Relaxed structures: Fm-3m Au(100) on I4/mmm Y2BiO2(001)

9 cells of Au(100) on 5 of Y2BiO2(001), with [01-1] along [2-10]; the film is strained by −1.2% and −1.2% in the plane and +1.8% along its normal. The learned potential PET-MAD placed the film on the substrate, for up to three pairs of terminations. DFT then relaxed up to 6 Å on each side of the interface, with the rest of the substrate held and the rest of the film rigid, and the same atoms of each slab alone.

The interface (Au54Bi10O20Y20), relaxed in r2SCAN+rVV10:
104
Lattice="3.8552 7.7103 0 -7.7103 3.8552 0 0 0 38.4" pbc="T T F"
Bi -3.863 3.854 7.007
Bi -0.008 3.854 7.007
Bi -3.863 7.71 7.007
Bi -0.008 7.71 7.007
Bi 3.848 7.71 7.007
Y -1.938 1.928 9.471
Y -5.793 5.783 9.471
Y -1.938 5.783 9.471
Y 1.917 5.783 9.471
Y -1.938 9.638 9.471
O -0.008 1.929 10.591
O -5.791 3.856 10.59
O -1.936 3.856 10.59
O 1.919 3.856 10.59
O -3.864 5.784 10.591
O -0.009 5.784 10.591
O -1.936 7.711 10.59
O 1.919 7.711 10.59
O -3.864 9.639 10.591
O -0.008 9.639 10.591
Y -3.866 3.858 11.678
Y -0.01 3.858 11.678
Y -3.866 7.713 11.678
Y -0.01 7.713 11.678
Y 3.845 7.713 11.678
Bi -1.928 1.928 13.887
Bi -5.783 5.783 13.887
Bi -1.928 5.783 13.887
Bi 1.928 5.783 13.887
Bi -1.928 9.638 13.887
Y -0.003 7.714 16.129
Y -0.024 3.846 16.152
Y -3.84 3.874 16.152
Y -3.872 7.734 16.152
Y -3.845 11.55 16.153
O -3.837 1.934 17.228
O -0.001 1.917 17.245
O -5.771 3.864 17.247
O 1.908 3.856 17.244
O -3.864 5.803 17.246
O -0.026 5.785 17.232
O -1.933 7.736 17.229
O 1.926 7.692 17.231
O -1.932 3.86 17.316
O -3.858 9.642 17.317
Y -1.917 1.882 18.332
Y -1.949 5.838 18.331
Y 1.875 5.77 18.33
Y -1.879 9.658 18.332
Y -5.789 5.789 18.37
Au -0.033 7.733 20.473
Au -0.04 1.347 20.77
Au -5.211 3.86 20.771
Au 1.295 3.888 20.764
Au -3.867 6.406 20.765
Au -2.698 2.631 20.99
Au -1.218 5.123 21.005
Au 2.571 6.548 20.999
Au -2.647 8.924 20.996
Au -0.641 3.201 22.987
Au -3.277 4.551 22.986
Au -5.813 5.805 22.956
Au 0.64 5.836 23
Au -1.931 7.063 22.997
Au -4.565 8.342 22.987
Au 1.863 8.408 22.997
Au -0.705 9.63 22.994
Au -3.215 10.978 22.987
Au -0.032 1.302 25.061
Au -2.615 2.609 25.055
Au -5.168 3.879 25.06
Au 1.246 3.877 25.061
Au -1.307 5.148 25.054
Au -3.889 6.454 25.06
Au 2.552 6.46 25.055
Au -0.034 7.734 25.066
Au -2.619 9.007 25.054
Au -0.677 3.235 27.135
Au -3.247 4.52 27.135
Au -5.817 5.805 27.135
Au 0.608 5.805 27.135
Au -1.962 7.09 27.135
Au -4.532 8.375 27.135
Au 1.893 8.375 27.135
Au -0.677 9.66 27.135
Au -3.247 10.945 27.135
Au -0.04 1.298 29.243
Au -2.61 2.583 29.243
Au -5.181 3.868 29.243
Au 1.245 3.868 29.243
Au -1.325 5.153 29.243
Au -3.896 6.438 29.243
Au 2.53 6.438 29.243
Au -0.04 7.723 29.243
Au -2.61 9.008 29.243
Au -0.681 3.226 31.33
Au -3.251 4.511 31.33
Au -5.822 5.796 31.33
Au 0.604 5.796 31.33
Au -1.966 7.081 31.33
Au -4.536 8.366 31.33
Au 1.889 8.366 31.33
Au -0.681 9.651 31.33
Au -3.251 10.936 31.33

The strained slab of Fm-3m Au(100) alone (Au54), relaxed in r2SCAN+rVV10:
54
Lattice="3.8552 7.7103 0 -7.7103 3.8552 0 0 0 24" pbc="T T F"
Au -0.038 1.309 6.856
Au -2.608 2.594 6.856
Au -5.178 3.879 6.856
Au 1.248 3.879 6.856
Au -1.323 5.164 6.856
Au -3.893 6.449 6.856
Au 2.533 6.449 6.856
Au -0.038 7.734 6.856
Au -2.608 9.019 6.856
Au -0.68 3.237 8.891
Au -3.251 4.522 8.891
Au -5.821 5.807 8.891
Au 0.605 5.807 8.891
Au -1.965 7.092 8.891
Au -4.536 8.377 8.891
Au 1.89 8.377 8.891
Au -0.68 9.662 8.891
Au -3.251 10.947 8.891
Au -0.038 1.31 10.96
Au -2.608 2.595 10.96
Au -5.178 3.88 10.96
Au 1.247 3.88 10.96
Au -1.323 5.165 10.96
Au -3.893 6.45 10.96
Au 2.532 6.45 10.96
Au -0.038 7.735 10.96
Au -2.608 9.02 10.96
Au -0.68 3.237 13.048
Au -3.25 4.522 13.048
Au -5.82 5.807 13.048
Au 0.605 5.807 13.048
Au -1.965 7.092 13.048
Au -4.535 8.377 13.048
Au 1.89 8.377 13.048
Au -0.68 9.662 13.048
Au -3.25 10.947 13.048
Au -0.043 1.3 15.156
Au -2.614 2.586 15.156
Au -5.184 3.871 15.156
Au 1.242 3.871 15.156
Au -1.329 5.156 15.156
Au -3.899 6.441 15.156
Au 2.527 6.441 15.156
Au -0.043 7.726 15.156
Au -2.614 9.011 15.156
Au -0.684 3.228 17.243
Au -3.255 4.513 17.243
Au -5.825 5.798 17.243
Au 0.601 5.798 17.243
Au -1.97 7.084 17.243
Au -4.54 8.369 17.243
Au 1.886 8.369 17.243
Au -0.684 9.654 17.243
Au -3.255 10.939 17.243

The interface (Au54Bi10O20Y20), relaxed in r2SCAN+rVV10:
104
Lattice="3.8552 7.7103 0 -7.7103 3.8552 0 0 0 38.4" pbc="T T F"
Y -1.931 1.931 7.301
Y -5.786 5.787 7.301
Y -1.931 5.787 7.301
Y 1.924 5.787 7.301
Y -1.931 9.642 7.301
O -3.859 1.931 8.27
O -0.004 1.931 8.27
O -5.785 3.858 8.273
O -1.929 3.858 8.273
O 1.926 3.858 8.273
O -3.859 5.787 8.27
O -0.004 5.787 8.27
O -1.929 7.713 8.273
O 1.926 7.713 8.273
O -3.859 9.642 8.27
Y -3.86 3.856 9.497
Y -0.005 3.856 9.497
Y -3.86 7.712 9.497
Y -0.005 7.712 9.497
Y 3.85 7.712 9.497
Bi -1.928 1.928 11.559
Bi -5.783 5.783 11.559
Bi -1.928 5.783 11.559
Bi 1.928 5.783 11.559
Bi -1.928 9.638 11.559
Y -3.872 3.875 13.746
Y 0.013 3.853 13.748
Y -0.002 7.718 13.743
Y -3.862 7.735 13.777
Y -3.853 11.559 13.777
O -3.866 1.941 14.832
O -1.93 3.865 14.807
O 0.007 5.787 14.835
O 0.007 1.926 14.854
O -5.786 3.862 14.887
O 1.927 3.868 14.89
O -3.867 5.802 14.852
O -1.926 7.732 14.856
O 1.921 7.707 14.857
O -3.858 9.647 14.925
Y -1.941 1.945 15.927
Y -1.92 5.785 15.926
Y -5.785 5.792 15.981
Y 1.899 5.794 15.984
Y -1.902 9.646 15.982
Bi -0.005 7.725 18.144
Bi -0.192 3.753 18.166
Bi -3.68 3.988 18.153
Bi -0.193 0.139 18.352
Bi -3.672 7.608 18.353
Au -1.186 2.005 20.515
Au -2.695 5.799 20.524
Au -3.867 9.68 20.492
Au -6.295 4.523 20.626
Au -5.303 7.145 20.624
Au 1.334 7.186 20.585
Au -1.356 8.335 20.572
Au -3.815 3.108 20.728
Au -0.068 4.705 20.726
Au -3.256 7.758 22.638
Au 3.229 7.769 22.642
Au 0.637 2.63 22.711
Au -1.943 3.91 22.702
Au -4.526 5.186 22.712
Au 1.913 5.253 22.697
Au -0.7 6.503 22.718
Au 0.674 9.026 22.72
Au -1.94 10.27 22.694
Au -1.268 1.988 24.776
Au -3.868 3.259 24.797
Au -6.444 4.527 24.779
Au -0.018 4.562 24.797
Au -2.619 5.836 24.775
Au -5.153 7.147 24.779
Au 1.272 7.14 24.794
Au -1.3 8.389 24.793
Au -3.869 9.693 24.77
Au 0.627 2.624 26.867
Au -1.944 3.909 26.867
Au -4.514 5.195 26.867
Au 1.912 5.195 26.867
Au -0.658 6.48 26.867
Au -3.229 7.765 26.867
Au 3.197 7.765 26.867
Au 0.627 9.05 26.867
Au -1.944 10.335 26.867
Au -1.307 1.973 28.974
Au -3.877 3.258 28.974
Au -6.447 4.543 28.974
Au -0.022 4.543 28.974
Au -2.592 5.828 28.974
Au -5.162 7.113 28.974
Au 1.263 7.113 28.974
Au -1.307 8.398 28.974
Au -3.877 9.683 28.974
Au 0.622 2.616 31.062
Au -1.948 3.901 31.062
Au -4.518 5.186 31.062
Au 1.907 5.186 31.062
Au -0.663 6.471 31.062
Au -3.233 7.756 31.062
Au 3.192 7.756 31.062
Au 0.622 9.041 31.062
Au -1.948 10.326 31.062
